Relaxed surfaces of Fe3Au2 (I4/mmm)

Miller indices refer to the conventional cell with roughly a = 2.9 Å, c = 17.0 Å. A slab's termination, or an adsorbate's site, needn't be the most stable one. Unless it was free, the lattice is the bulk crystal's, which may come from another functional.

A (001) slab (4 Au and 6 Fe atoms, net moment 17.1 μB), relaxed in RPBE:
10
Lattice="3.0272 0 0 0 3.0272 0 0 0 28.3982" pbc="T T F"
Au 0 0 7.072
Fe 1.514 1.514 8.776
Fe 0 0 10.132
Fe 1.514 1.514 11.462
Au 0 0 13.157
Au 1.514 1.514 15.241
Fe 0 0 16.936
Fe 1.514 1.514 18.266
Fe 0 0 19.623
Au 1.514 1.514 21.327

A (001) slab with F added as an adsorbate (16 Au, 1 F and 24 Fe atoms, net moment 68.6 μB), relaxed in RPBE with the first 20 atoms held:
41
Lattice="6.0545 0 0 0 6.0545 0 0 0 28.3982" pbc="T T F"
Au 0 0 5.822
Au 3.027 0 5.822
Au 0 3.027 5.822
Au 3.027 3.027 5.822
Fe 1.514 1.514 7.526
Fe 4.541 1.514 7.526
Fe 1.514 4.541 7.526
Fe 4.541 4.541 7.526
Fe 0 0 8.882
Fe 3.027 0 8.882
Fe 0 3.027 8.882
Fe 3.027 3.027 8.882
Fe 1.514 1.514 10.212
Fe 4.541 1.514 10.212
Fe 1.514 4.541 10.212
Fe 4.541 4.541 10.212
Au 0 0 11.907
Au 3.027 0 11.907
Au 0 3.027 11.907
Au 3.027 3.027 11.907
Au 1.515 1.515 14.017
Au 4.54 1.515 14.017
Au 1.509 4.542 13.964
Au 4.545 4.542 13.964
Fe 0 3.075 15.694
Fe 3.027 3.089 15.686
Fe 0 6.009 15.694
Fe 3.027 5.995 15.686
Fe 1.528 1.515 16.968
Fe 4.526 1.515 16.968
Fe 1.509 4.542 17.06
Fe 4.545 4.542 17.06
Fe 0 0.143 18.354
Fe 3.027 0.068 18.371
Fe 0 2.888 18.355
Fe 3.027 2.962 18.371
Au 1.528 4.542 19.972
Au 4.527 4.542 19.972
Au 1.536 1.517 20.155
Au 4.519 1.517 20.155
F 0 4.572 21.682

A (001) slab with F added as an adsorbate (16 Au, 1 F and 24 Fe atoms, net moment 68.5 μB), relaxed in RPBE with the first 20 atoms held:
41
Lattice="6.0545 0 0 0 6.0545 0 0 0 28.3982" pbc="T T F"
Au 0 0 5.822
Au 3.027 0 5.822
Au 0 3.027 5.822
Au 3.027 3.027 5.822
Fe 1.514 1.514 7.526
Fe 4.541 1.514 7.526
Fe 1.514 4.541 7.526
Fe 4.541 4.541 7.526
Fe 0 0 8.882
Fe 3.027 0 8.882
Fe 0 3.027 8.882
Fe 3.027 3.027 8.882
Fe 1.514 1.514 10.212
Fe 4.541 1.514 10.212
Fe 1.514 4.541 10.212
Fe 4.541 4.541 10.212
Au 0 0 11.907
Au 3.027 0 11.907
Au 0 3.027 11.907
Au 3.027 3.027 11.907
Au 1.515 1.515 14.023
Au 4.541 1.513 13.993
Au 1.513 4.541 13.993
Au 4.542 4.542 13.95
Fe 3.067 3.067 15.687
Fe 6.015 3.063 15.689
Fe 3.063 6.015 15.689
Fe 6.02 6.02 15.689
Fe 1.519 1.519 16.942
Fe 4.536 1.512 17.018
Fe 1.512 4.536 17.018
Fe 4.541 4.541 17.062
Fe 0.091 0.091 18.349
Fe 2.933 0.072 18.356
Fe 0.072 2.933 18.356
Fe 2.963 2.963 18.393
Au 4.507 4.507 19.902
Au 4.535 1.524 20.066
Au 1.524 4.535 20.066
Au 1.538 1.538 20.209
F 5.593 5.593 21.563

A (001) slab with F added as an adsorbate (16 Au, 1 F and 24 Fe atoms, net moment 68.7 μB), relaxed in RPBE with the first 20 atoms held:
41
Lattice="6.0545 0 0 0 6.0545 0 0 0 28.3982" pbc="T T F"
Au 0 0 5.822
Au 3.027 0 5.822
Au 0 3.027 5.822
Au 3.027 3.027 5.822
Fe 1.514 1.514 7.526
Fe 4.541 1.514 7.526
Fe 1.514 4.541 7.526
Fe 4.541 4.541 7.526
Fe 0 0 8.882
Fe 3.027 0 8.882
Fe 0 3.027 8.882
Fe 3.027 3.027 8.882
Fe 1.514 1.514 10.212
Fe 4.541 1.514 10.212
Fe 1.514 4.541 10.212
Fe 4.541 4.541 10.212
Au 0 0 11.907
Au 3.027 0 11.907
Au 0 3.027 11.907
Au 3.027 3.027 11.907
Au 1.514 1.514 13.996
Au 4.541 1.514 13.996
Au 1.514 4.541 13.996
Au 4.541 4.541 13.996
Fe 0 0 15.689
Fe 3.027 0 15.691
Fe 0 3.027 15.691
Fe 3.027 3.027 15.692
Fe 1.516 1.516 17.023
Fe 4.539 1.516 17.023
Fe 1.516 4.539 17.023
Fe 4.539 4.539 17.023
Fe 0 0 18.341
Fe 3.027 0 18.352
Fe 0 3.027 18.352
Fe 3.027 3.027 18.423
Au 1.534 1.534 20.057
Au 4.52 1.534 20.057
Au 1.534 4.52 20.057
Au 4.52 4.52 20.057
F 0 0 21.474

A (001) slab (16 Au and 24 Fe atoms, net moment 68.9 μB), relaxed in RPBE with the first 20 atoms held:
40
Lattice="6.0545 0 0 0 6.0545 0 0 0 28.3982" pbc="T T F"
Au 0 0 5.822
Au 3.027 0 5.822
Au 0 3.027 5.822
Au 3.027 3.027 5.822
Fe 1.514 1.514 7.526
Fe 4.541 1.514 7.526
Fe 1.514 4.541 7.526
Fe 4.541 4.541 7.526
Fe 0 0 8.882
Fe 3.027 0 8.882
Fe 0 3.027 8.882
Fe 3.027 3.027 8.882
Fe 1.514 1.514 10.212
Fe 4.541 1.514 10.212
Fe 1.514 4.541 10.212
Fe 4.541 4.541 10.212
Au 0 0 11.907
Au 3.027 0 11.907
Au 0 3.027 11.907
Au 3.027 3.027 11.907
Au 1.514 1.514 14.014
Au 4.541 1.514 14.014
Au 1.514 4.541 13.977
Au 4.541 4.541 13.977
Fe 0 3.064 15.694
Fe 3.027 3.064 15.695
Fe 0 6.019 15.694
Fe 3.027 6.019 15.695
Fe 1.513 1.514 16.995
Fe 4.541 1.514 16.995
Fe 1.513 4.542 17.051
Fe 4.542 4.542 17.051
Fe 0 0.075 18.381
Fe 3.027 0.073 18.38
Fe 0 2.955 18.381
Fe 3.027 2.956 18.38
Au 1.514 4.542 20.019
Au 4.541 4.542 20.019
Au 1.514 1.515 20.154
Au 4.54 1.515 20.154
